Relaxed surfaces of RhIr3Ge4 (Pm)

Miller indices refer to the conventional cell with roughly a = 5.6 Å, b = 3.5 Å, c = 6.3 Å, beta = 90.0°. A slab's termination, or an adsorbate's site, needn't be the most stable one. Unless it was free, the lattice is the bulk crystal's, which may come from another functional.

A (011) slab (12 Ge, 9 Ir and 3 Rh atoms), relaxed in r2SCAN with the first 12 atoms held:
24
Lattice="5.5897 0 0 -0.0022 7.2195 0 0 0 22.5043" pbc="T T F"
Ge 3.856 0.595 6.163
Ge 4.551 4.192 6.166
Ir 2.775 5.74 6.839
Ir 0.066 2.134 6.868
Ir 2.851 2.634 7.035
Rh 5.553 6.237 7.061
Ge 1.719 0.552 7.888
Ge 1.123 4.194 7.898
Ge 4.502 2.335 8.999
Ge 3.87 5.94 8.996
Ir 0.015 0.291 9.875
Ir 2.776 3.889 9.868
Ir 2.8 0.703 10.101
Rh 5.578 4.327 10.092
Ge 1.12 2.298 11.01
Ge 1.68 5.886 11.006
Ge 4.508 0.487 12.106
Ge 3.899 4.07 12.097
Ir 2.735 2.002 12.931
Ir 0.056 5.62 12.953
Rh 5.551 2.528 13.135
Ir 2.861 6.125 13.128
Ge 1.068 0.445 13.822
Ge 1.771 4.056 13.813

A (011) slab with H2O added as an adsorbate (24 Ge, 2 H, 18 Ir, 1 O and 6 Rh atoms), relaxed in r2SCAN with the first 24 atoms held:
51
Lattice="5.5876 7.2195 0 -5.5919 7.2195 0 0 0 22.5043" pbc="T T F"
Ge -1.039 4.192 6.166
Ge -1.736 7.814 6.163
Ge 3.854 7.814 6.163
Ge -1.041 11.411 6.166
Ir -2.815 5.74 6.839
Ir 2.775 5.74 6.839
Ir 0.066 2.134 6.868
Ir 0.064 9.353 6.868
Ir -2.741 9.853 7.035
Ir 2.848 9.853 7.035
Rh -0.037 6.237 7.061
Rh -0.039 13.456 7.061
Ge 1.123 4.194 7.898
Ge -3.873 7.771 7.888
Ge 1.717 7.771 7.888
Ge 1.121 11.413 7.898
Ge -1.088 2.335 8.999
Ge -1.72 5.94 8.996
Ge 3.87 5.94 8.996
Ge -1.09 9.555 8.999
Ir 0.015 0.291 9.875
Ir -2.814 3.889 9.868
Ir 2.776 3.889 9.868
Ir 0.012 7.511 9.875
Rh -0.016 4.331 10.092
Ir -2.788 7.923 10.097
Ir 2.801 7.927 10.105
Rh -0.014 11.551 10.094
Ge 1.121 2.297 10.999
Ge -3.91 5.887 11
Ge 1.668 5.89 10.988
Ge 1.118 9.519 11.008
Ge -1.694 4.085 12.105
Ge -1.072 7.715 12.112
Ge 4.52 7.726 12.11
Ge -1.688 11.296 12.101
Ir -2.851 9.217 12.921
Ir 2.738 9.231 12.924
Ir 0.05 5.64 12.958
Ir 0.045 12.854 12.964
Rh -0.033 2.547 13.129
Ir -2.736 6.144 13.117
Ir 2.858 6.152 13.089
Rh -0.04 9.76 13.147
Ge 1.767 4.075 13.772
Ge -4.524 7.682 13.834
Ge 1.07 7.678 13.832
Ge 1.769 11.29 13.802
H 3.317 4.661 15.785
H -2.47 10.355 15.756
O 2.64 3.971 15.869

A (011) slab with H2O added as an adsorbate (24 Ge, 2 H, 18 Ir, 1 O and 6 Rh atoms), relaxed in r2SCAN with the first 24 atoms held:
51
Lattice="5.5876 7.2195 0 -5.5919 7.2195 0 0 0 22.5043" pbc="T T F"
Ge 1.774 4.066 6.19
Ge -4.518 7.674 6.18
Ge 1.072 7.674 6.18
Ge 1.772 11.285 6.19
Rh -0.04 2.537 6.857
Ir -2.72 6.133 6.873
Ir 2.869 6.133 6.873
Rh -0.043 9.756 6.857
Ir 0.067 5.633 7.053
Ir -2.859 9.234 7.079
Ir 2.73 9.234 7.079
Ir 0.065 12.852 7.053
Ge -1.686 4.079 7.904
Ge -1.08 7.718 7.895
Ge 4.509 7.718 7.895
Ge -1.688 11.299 7.904
Ge 1.092 2.317 8.996
Ge -3.874 5.905 9.008
Ge 1.715 5.905 9.008
Ge 1.09 9.536 8.996
Rh -0.017 4.355 9.875
Ir -2.785 7.959 9.878
Ir 2.805 7.959 9.878
Rh -0.02 11.575 9.875
Ir 0.012 0.327 10.108
Ir -2.808 3.916 10.112
Ir 2.781 3.92 10.104
Ir 0.016 7.545 10.104
Ge -1.128 2.347 11.02
Ge -1.675 5.955 10.987
Ge 3.906 5.957 11
Ge -1.128 9.571 11.005
Ge 1.113 4.196 12.103
Ge -3.873 7.769 12.119
Ge 1.726 7.762 12.124
Ge 1.109 11.399 12.107
Rh -0.024 6.224 12.943
Rh -0.021 13.45 12.948
Ir -2.754 9.866 12.961
Ir 2.84 9.85 12.977
Ir 0.067 2.125 13.142
Ir -2.803 5.717 13.117
Ir 2.793 5.723 13.141
Ir 0.055 9.335 13.121
Ge -1.036 4.184 13.847
Ge -1.733 7.798 13.799
Ge 3.859 7.802 13.823
Ge -1.034 11.396 13.851
H -3.158 8.79 15.672
H -3.278 7.268 15.852
O -2.636 7.994 15.877

A (011) slab with H2O added as an adsorbate (24 Ge, 2 H, 18 Ir, 1 O and 6 Rh atoms), relaxed in r2SCAN with the first 24 atoms held:
51
Lattice="5.5876 7.2195 0 -5.5919 7.2195 0 0 0 22.5043" pbc="T T F"
Ge -1.039 4.192 6.166
Ge -1.736 7.814 6.163
Ge 3.854 7.814 6.163
Ge -1.041 11.411 6.166
Ir -2.815 5.74 6.839
Ir 2.775 5.74 6.839
Ir 0.066 2.134 6.868
Ir 0.064 9.353 6.868
Ir -2.741 9.853 7.035
Ir 2.848 9.853 7.035
Rh -0.037 6.237 7.061
Rh -0.039 13.456 7.061
Ge 1.123 4.194 7.898
Ge -3.873 7.771 7.888
Ge 1.717 7.771 7.888
Ge 1.121 11.413 7.898
Ge -1.088 2.335 8.999
Ge -1.72 5.94 8.996
Ge 3.87 5.94 8.996
Ge -1.09 9.555 8.999
Ir 0.015 0.291 9.875
Ir -2.814 3.889 9.868
Ir 2.776 3.889 9.868
Ir 0.012 7.511 9.875
Rh -0.009 4.339 10.09
Ir -2.788 7.931 10.095
Ir 2.791 7.937 10.107
Rh -0.014 11.564 10.083
Ge 1.113 2.299 10.99
Ge -3.892 5.889 10.99
Ge 1.697 5.889 10.999
Ge 1.084 9.528 11.05
Ge -1.671 4.085 12.084
Ge -1.054 7.734 12.107
Ge 4.517 7.709 12.101
Ge -1.658 11.276 12.086
Ir 0.076 5.64 12.944
Ir -2.852 9.223 12.907
Ir 2.758 9.233 12.927
Ir 0.075 12.843 12.943
Rh -0.033 2.532 13.124
Ir 2.891 6.114 13.127
Ir -2.708 6.153 13.11
Rh -0.02 9.755 13.233
Ge 1.77 4.057 13.784
Ge -4.517 7.67 13.824
Ge 1.12 7.66 13.825
Ge 1.823 11.297 13.801
H -1.675 9.786 15.41
H -0.979 11.141 15.454
O -0.81 10.195 15.561

A (011) slab with NH3 added as an adsorbate (24 Ge, 3 H, 18 Ir, 1 N and 6 Rh atoms), relaxed in r2SCAN with the first 24 atoms held:
52
Lattice="5.5876 7.2195 0 -5.5919 7.2195 0 0 0 22.5043" pbc="T T F"
Ge -1.039 4.192 6.166
Ge -1.736 7.814 6.163
Ge 3.854 7.814 6.163
Ge -1.041 11.411 6.166
Ir -2.815 5.74 6.839
Ir 2.775 5.74 6.839
Ir 0.066 2.134 6.868
Ir 0.064 9.353 6.868
Ir -2.741 9.853 7.035
Ir 2.848 9.853 7.035
Rh -0.037 6.237 7.061
Rh -0.039 13.456 7.061
Ge 1.123 4.194 7.898
Ge -3.873 7.771 7.888
Ge 1.717 7.771 7.888
Ge 1.121 11.413 7.898
Ge -1.088 2.335 8.999
Ge -1.72 5.94 8.996
Ge 3.87 5.94 8.996
Ge -1.09 9.555 8.999
Ir 0.015 0.291 9.875
Ir -2.814 3.889 9.868
Ir 2.776 3.889 9.868
Ir 0.012 7.511 9.875
Rh -0.017 4.328 10.092
Ir -2.786 7.92 10.096
Ir 2.802 7.927 10.104
Rh -0.015 11.55 10.094
Ge 1.128 2.296 10.995
Ge -3.915 5.887 10.999
Ge 1.665 5.89 10.985
Ge 1.117 9.519 11.009
Ge -1.699 4.089 12.105
Ge -1.07 7.72 12.115
Ge 4.522 7.727 12.111
Ge -1.692 11.3 12.109
Ir -2.856 9.219 12.918
Ir 2.736 9.229 12.926
Ir 0.048 5.639 12.958
Ir 0.046 12.857 12.963
Rh -0.038 2.552 13.112
Ir -2.738 6.15 13.112
Ir 2.855 6.156 13.076
Rh -0.042 9.764 13.143
Ge 1.763 4.076 13.792
Ge -4.528 7.689 13.846
Ge 1.066 7.678 13.844
Ge 1.771 11.293 13.799
N 2.223 4.074 15.869
H 3.231 4.188 15.924
H 1.962 3.194 16.303
H 1.773 4.849 16.347

A (011) slab with NH3 added as an adsorbate (24 Ge, 3 H, 18 Ir, 1 N and 6 Rh atoms), relaxed in r2SCAN with the first 24 atoms held:
52
Lattice="5.5876 7.2195 0 -5.5919 7.2195 0 0 0 22.5043" pbc="T T F"
Ge 1.774 4.066 6.19
Ge -4.518 7.674 6.18
Ge 1.072 7.674 6.18
Ge 1.772 11.285 6.19
Rh -0.04 2.537 6.857
Ir -2.72 6.133 6.873
Ir 2.869 6.133 6.873
Rh -0.043 9.756 6.857
Ir 0.067 5.633 7.053
Ir -2.859 9.234 7.079
Ir 2.73 9.234 7.079
Ir 0.065 12.852 7.053
Ge -1.686 4.079 7.904
Ge -1.08 7.718 7.895
Ge 4.509 7.718 7.895
Ge -1.688 11.299 7.904
Ge 1.092 2.317 8.996
Ge -3.874 5.905 9.008
Ge 1.715 5.905 9.008
Ge 1.09 9.536 8.996
Rh -0.017 4.355 9.875
Ir -2.785 7.959 9.878
Ir 2.805 7.959 9.878
Rh -0.02 11.575 9.875
Ir 0.019 0.332 10.1
Ir -2.807 3.92 10.109
Ir 2.778 3.922 10.107
Ir 0.015 7.546 10.111
Ge -1.136 2.348 11.015
Ge -1.686 5.958 11.005
Ge 3.913 5.961 10.987
Ge -1.153 9.565 11.003
Ge 1.111 4.172 12.111
Ge -3.852 7.767 12.124
Ge 1.735 7.753 12.123
Ge 1.118 11.403 12.116
Rh -0.028 6.23 12.934
Rh -0.031 13.468 12.914
Ir -2.757 9.84 13
Ir 2.833 9.841 12.99
Ir 0.053 2.108 13.118
Ir 2.784 5.709 13.124
Ir 0.054 9.32 13.077
Ir -2.809 5.721 13.158
Ge -1.033 4.176 13.827
Ge -1.031 11.398 13.808
Ge -1.734 7.798 13.857
Ge 3.849 7.786 13.852
N -0.514 11.434 15.874
H 0.503 11.417 15.898
H -0.847 12.279 16.326
H -0.873 10.614 16.351

A (011) slab with NH3 added as an adsorbate (24 Ge, 3 H, 18 Ir, 1 N and 6 Rh atoms), relaxed in r2SCAN with the first 24 atoms held:
52
Lattice="5.5876 7.2195 0 -5.5919 7.2195 0 0 0 22.5043" pbc="T T F"
Ge 1.774 4.066 6.19
Ge -4.518 7.674 6.18
Ge 1.072 7.674 6.18
Ge 1.772 11.285 6.19
Rh -0.04 2.537 6.857
Ir -2.72 6.133 6.873
Ir 2.869 6.133 6.873
Rh -0.043 9.756 6.857
Ir 0.067 5.633 7.053
Ir -2.859 9.234 7.079
Ir 2.73 9.234 7.079
Ir 0.065 12.852 7.053
Ge -1.686 4.079 7.904
Ge -1.08 7.718 7.895
Ge 4.509 7.718 7.895
Ge -1.688 11.299 7.904
Ge 1.092 2.317 8.996
Ge -3.874 5.905 9.008
Ge 1.715 5.905 9.008
Ge 1.09 9.536 8.996
Rh -0.017 4.355 9.875
Ir -2.785 7.959 9.878
Ir 2.805 7.959 9.878
Rh -0.02 11.575 9.875
Ir 0.002 0.305 10.113
Ir -2.803 3.914 10.106
Ir 2.78 3.906 10.1
Ir 0.014 7.546 10.098
Ge -1.109 2.343 11.007
Ge -1.685 5.961 10.981
Ge -1.115 9.567 10.998
Ge 3.848 5.951 11.077
Ge 1.187 4.226 12.092
Ge 1.765 7.734 12.118
Ge -3.862 7.763 12.1
Ge 1.136 11.387 12.084
Rh -0.029 6.243 12.896
Rh -0.014 13.448 12.935
Ir -2.726 9.839 12.958
Ir 2.867 9.827 12.961
Ir 0.107 2.151 13.129
Ir -2.811 5.725 13.127
Ir 0.082 9.301 13.107
Ir 2.812 5.729 13.367
Ge -1.04 4.194 13.788
Ge -1.734 7.798 13.842
Ge -0.956 11.371 13.818
Ge 3.932 7.834 13.856
H 1.552 4.347 15.379
N 1.902 5.302 15.381
H 1.115 5.926 15.533
H 2.561 5.408 16.144
